Relaxed structures: Immm Ti3B4(001) on P63/mmc Mg(10-10)

10 cells of Ti3B4(001) on 6 of Mg(10-10), with [100] along [1-21-3]; the film is strained by +1.8% and −1.8% in the plane and +0.3% along its normal. The learned potential PET-MAD placed the film on the substrate, for up to three pairs of terminations. DFT then relaxed up to 6 Å on each side of the interface, with the rest of the substrate held and the rest of the film rigid, and the same atoms of each slab alone.

The interface (80 B, 60 Mg and 60 Ti atoms), relaxed in r2SCAN+rVV10:
200
Lattice="3.1418 5.2365 0 -12.567 10.473 0 0 0 40.32" pbc="T T F"
Mg -3.146 3.925 7.421
Mg -0.004 3.925 7.421
Mg -9.429 9.161 7.421
Mg -6.287 9.161 7.421
Mg -3.146 9.161 7.421
Mg -9.429 14.398 7.421
Mg -4.717 6.543 8.185
Mg -1.575 6.543 8.185
Mg 1.567 6.543 8.185
Mg -11 11.78 8.185
Mg -7.858 11.78 8.185
Mg -4.717 11.78 8.185
Mg -1.574 3.926 10.112
Mg 1.568 3.926 10.112
Mg -7.857 9.163 10.112
Mg -4.716 9.163 10.112
Mg -1.574 9.163 10.112
Mg -7.857 14.399 10.112
Mg -0.002 1.31 10.964
Mg -6.285 6.546 10.964
Mg -3.144 6.546 10.964
Mg -0.002 6.546 10.964
Mg -9.427 11.783 10.964
Mg -6.285 11.783 10.964
Mg -3.142 3.927 12.818
Mg 0 3.927 12.818
Mg -9.425 9.164 12.818
Mg -6.284 9.164 12.818
Mg -3.142 9.164 12.818
Mg -9.425 14.4 12.818
Mg -1.571 1.309 13.725
Mg -7.854 6.546 13.725
Mg -4.713 6.546 13.725
Mg -1.571 6.546 13.725
Mg -10.996 11.782 13.725
Mg -7.854 11.782 13.725
Mg -7.993 9.04 15.511
Mg -4.569 9.302 15.525
Mg -1.561 3.938 15.771
Mg 1.571 3.915 15.805
Mg -4.573 4.023 15.823
Mg -7.991 14.313 15.772
Mg -6.095 6.651 16.124
Mg -6.48 11.696 16.143
Mg 0.032 1.364 16.522
Mg -0.027 6.487 16.51
Mg -3.099 6.805 16.501
Mg -9.471 11.517 16.478
Mg -6.289 9.112 17.884
Mg -4.711 11.718 18.189
Mg -0.006 3.862 18.808
Mg -9.021 8.928 18.76
Mg -3.598 9.287 18.843
Mg -2.713 5.26 19.02
Mg -1.115 7.932 19.031
Mg -11.498 10.263 19.007
Mg 1.557 6.476 19.115
Mg -5.251 6.76 19.087
Mg -7.324 11.432 19.092
Mg -9.872 12.916 19.055
Ti -6.295 9.091 21.004
Ti 0.604 1.808 21.128
Ti -2.172 3.336 21.139
Ti 2.156 4.381 21.139
Ti -5.017 4.837 21.121
Ti -0.627 5.898 21.128
Ti -3.416 7.498 21.122
Ti -9.169 10.676 21.115
Ti -4.721 11.711 21.06
Ti -7.559 13.355 21.114
B -5.654 6.983 21.811
B -8.494 8.579 21.843
B -4.089 9.604 21.836
B -6.93 11.202 21.808
B -0.009 3.855 21.918
B -2.818 5.404 21.87
B 1.561 6.474 21.866
B -1.239 8.013 21.864
B -11.345 10.17 21.867
B -9.765 12.779 21.86
B -3.609 4.099 22.75
B -6.449 5.683 22.709
B -2.034 6.716 22.749
B -4.884 8.3 22.701
B -7.7 9.885 22.701
B -10.548 11.467 22.746
B -6.136 12.5 22.709
B -8.975 14.083 22.746
B -0.796 2.543 22.767
B 0.778 5.168 22.767
Ti -0.167 0.456 23.631
Ti 1.404 3.074 23.639
Ti -1.421 4.636 23.641
Ti -4.252 6.206 23.603
Ti 0.15 7.254 23.631
Ti -7.077 7.784 23.588
Ti -2.682 8.823 23.61
Ti -9.903 9.361 23.61
Ti -5.507 10.399 23.587
Ti -8.332 11.977 23.601
B -0.796 2.543 24.526
B -3.623 4.113 24.514
B 0.779 5.166 24.526
B -6.453 5.688 24.492
B -2.051 6.732 24.515
B -4.885 8.305 24.49
B -7.699 9.879 24.49
B -10.532 11.452 24.513
B -6.132 12.495 24.492
B -8.961 14.069 24.512
B -0.008 3.855 25.441
B -2.839 5.425 25.431
B 1.562 6.473 25.443
B -5.668 6.997 25.411
B -1.268 8.043 25.432
B -8.487 8.568 25.408
B -4.098 9.615 25.408
B -11.316 10.14 25.43
B -6.917 11.186 25.41
B -9.745 12.758 25.43
Ti 0.62 1.76 26.155
Ti -2.208 3.331 26.155
Ti 2.191 4.379 26.155
Ti -5.035 4.902 26.155
Ti -0.637 5.95 26.155
Ti -3.464 7.521 26.155
Ti -6.292 9.091 26.155
Ti -9.12 10.662 26.155
Ti -4.721 11.71 26.155
Ti -7.549 13.281 26.155
Ti -0.01 3.855 27.929
Ti -2.837 5.426 27.929
Ti 1.561 6.473 27.929
Ti -5.665 6.997 27.929
Ti -1.267 8.044 27.929
Ti -8.492 8.568 27.929
Ti -4.094 9.615 27.929
Ti -11.32 10.139 27.929
Ti -6.922 11.186 27.929
Ti -9.749 12.757 27.929
B 0.62 1.761 28.654
B -2.207 3.332 28.654
B 2.191 4.379 28.654
B -5.035 4.903 28.654
B -0.636 5.95 28.654
B -3.464 7.521 28.654
B -6.292 9.092 28.654
B -9.119 10.663 28.654
B -4.721 11.71 28.654
B -7.548 13.281 28.654
B -0.165 0.452 29.567
B 1.405 3.07 29.567
B -1.422 4.641 29.567
B -4.25 6.212 29.567
B 0.149 7.26 29.567
B -7.077 7.783 29.567
B -2.679 8.831 29.567
B -9.905 9.354 29.567
B -5.506 10.402 29.567
B -8.334 11.973 29.567
Ti -0.793 2.547 30.465
Ti -3.621 4.118 30.465
Ti 0.777 5.165 30.465
Ti -6.449 5.689 30.465
Ti -2.05 6.736 30.465
Ti -4.878 8.307 30.465
Ti -7.705 9.878 30.465
Ti -10.533 11.449 30.465
Ti -6.135 12.496 30.465
Ti -8.962 14.067 30.465
B -0.165 0.453 31.336
B 1.406 3.071 31.336
B -1.421 4.642 31.336
B -4.249 6.213 31.336
B 0.15 7.26 31.336
B -7.076 7.784 31.336
B -2.678 8.831 31.336
B -9.904 9.355 31.336
B -5.505 10.402 31.336
B -8.333 11.973 31.336
B 0.62 1.762 32.267
B -2.207 3.333 32.267
B 2.191 4.38 32.267
B -5.035 4.904 32.267
B -0.636 5.951 32.267
B -3.464 7.522 32.267
B -6.292 9.093 32.267
B -9.119 10.664 32.267
B -4.721 11.712 32.267
B -7.548 13.283 32.267
Ti -0.009 3.856 32.932
Ti -2.837 5.427 32.932
Ti 1.562 6.475 32.932
Ti -5.664 6.998 32.932
Ti -1.266 8.046 32.932
Ti -8.492 8.569 32.932
Ti -4.093 9.617 32.932
Ti -11.319 10.14 32.932
Ti -6.921 11.188 32.932
Ti -9.748 12.758 32.932

The strained slab of Immm Ti3B4(001) alone (80 B and 60 Ti atoms), relaxed in r2SCAN+rVV10:
140
Lattice="3.1418 5.2365 0 -12.567 10.473 0 0 0 25.6" pbc="T T F"
Ti 0.622 1.756 6.899
Ti -2.205 3.327 6.899
Ti 2.193 4.374 6.899
Ti -5.033 4.898 6.899
Ti -0.635 5.945 6.899
Ti -3.462 7.516 6.899
Ti -6.29 9.087 6.899
Ti -9.118 10.658 6.899
Ti -4.719 11.705 6.899
Ti -7.546 13.276 6.899
B -0.006 3.85 7.601
B -2.834 5.421 7.601
B 1.565 6.469 7.601
B -5.661 6.992 7.601
B -1.263 8.04 7.601
B -8.489 8.563 7.601
B -4.09 9.611 7.601
B -11.316 10.134 7.601
B -6.918 11.182 7.601
B -9.746 12.753 7.601
B -0.791 2.541 8.5
B -3.619 4.112 8.5
B 0.779 5.16 8.5
B -6.447 5.683 8.5
B -2.048 6.731 8.5
B -4.876 8.302 8.5
B -7.703 9.873 8.5
B -10.531 11.443 8.5
B -6.132 12.491 8.5
B -8.96 14.062 8.5
Ti -0.163 0.447 9.378
Ti 1.407 3.065 9.378
Ti -1.42 4.636 9.378
Ti -4.248 6.207 9.378
Ti 0.151 7.254 9.378
Ti -7.075 7.778 9.378
Ti -2.677 8.825 9.378
Ti -9.903 9.349 9.378
Ti -5.504 10.396 9.378
Ti -8.332 11.967 9.378
B -0.792 2.541 10.271
B -3.619 4.112 10.271
B 0.779 5.16 10.271
B -6.447 5.683 10.271
B -2.048 6.731 10.271
B -4.876 8.302 10.271
B -7.704 9.873 10.271
B -10.531 11.443 10.271
B -6.133 12.491 10.271
B -8.96 14.062 10.271
B -0.006 3.85 11.191
B -2.834 5.421 11.191
B 1.565 6.469 11.191
B -5.662 6.992 11.191
B -1.263 8.04 11.191
B -8.489 8.563 11.191
B -4.091 9.611 11.191
B -11.317 10.134 11.191
B -6.918 11.182 11.191
B -9.746 12.752 11.191
Ti 0.622 1.756 11.914
Ti -2.206 3.327 11.914
Ti 2.193 4.374 11.914
Ti -5.033 4.898 11.914
Ti -0.635 5.945 11.914
Ti -3.462 7.516 11.914
Ti -6.29 9.087 11.914
Ti -9.117 10.658 11.914
Ti -4.719 11.705 11.914
Ti -7.547 13.276 11.914
Ti -0.008 3.85 13.688
Ti -2.835 5.421 13.688
Ti 1.563 6.469 13.688
Ti -5.663 6.992 13.688
Ti -1.264 8.04 13.688
Ti -8.49 8.563 13.688
Ti -4.092 9.61 13.688
Ti -11.318 10.134 13.688
Ti -6.92 11.181 13.688
Ti -9.747 12.752 13.688
B 0.622 1.756 14.413
B -2.205 3.327 14.413
B 2.193 4.374 14.413
B -5.033 4.898 14.413
B -0.634 5.945 14.413
B -3.462 7.516 14.413
B -6.29 9.087 14.413
B -9.117 10.658 14.413
B -4.719 11.706 14.413
B -7.546 13.277 14.413
B -0.163 0.448 15.326
B 1.408 3.066 15.326
B -1.42 4.637 15.326
B -4.248 6.208 15.326
B 0.151 7.255 15.326
B -7.075 7.779 15.326
B -2.677 8.826 15.326
B -9.903 9.35 15.326
B -5.504 10.397 15.326
B -8.332 11.968 15.326
Ti -0.791 2.542 16.224
Ti -3.619 4.113 16.224
Ti 0.779 5.16 16.224
Ti -6.446 5.684 16.224
Ti -2.048 6.731 16.224
Ti -4.876 8.302 16.224
Ti -7.703 9.873 16.224
Ti -10.531 11.444 16.224
Ti -6.132 12.491 16.224
Ti -8.96 14.062 16.224
B -0.162 0.448 17.095
B 1.408 3.066 17.095
B -1.419 4.637 17.095
B -4.247 6.208 17.095
B 0.152 7.255 17.095
B -7.074 7.779 17.095
B -2.676 8.826 17.095
B -9.902 9.35 17.095
B -5.503 10.397 17.095
B -8.331 11.968 17.095
B 0.622 1.758 18.026
B -2.205 3.329 18.026
B 2.193 4.376 18.026
B -5.033 4.899 18.026
B -0.634 5.947 18.026
B -3.462 7.518 18.026
B -6.289 9.089 18.026
B -9.117 10.66 18.026
B -4.719 11.707 18.026
B -7.546 13.278 18.026
Ti -0.007 3.852 18.691
Ti -2.835 5.423 18.691
Ti 1.564 6.47 18.691
Ti -5.662 6.994 18.691
Ti -1.264 8.041 18.691
Ti -8.49 8.565 18.691
Ti -4.091 9.612 18.691
Ti -11.317 10.136 18.691
Ti -6.919 11.183 18.691
Ti -9.746 12.754 18.691
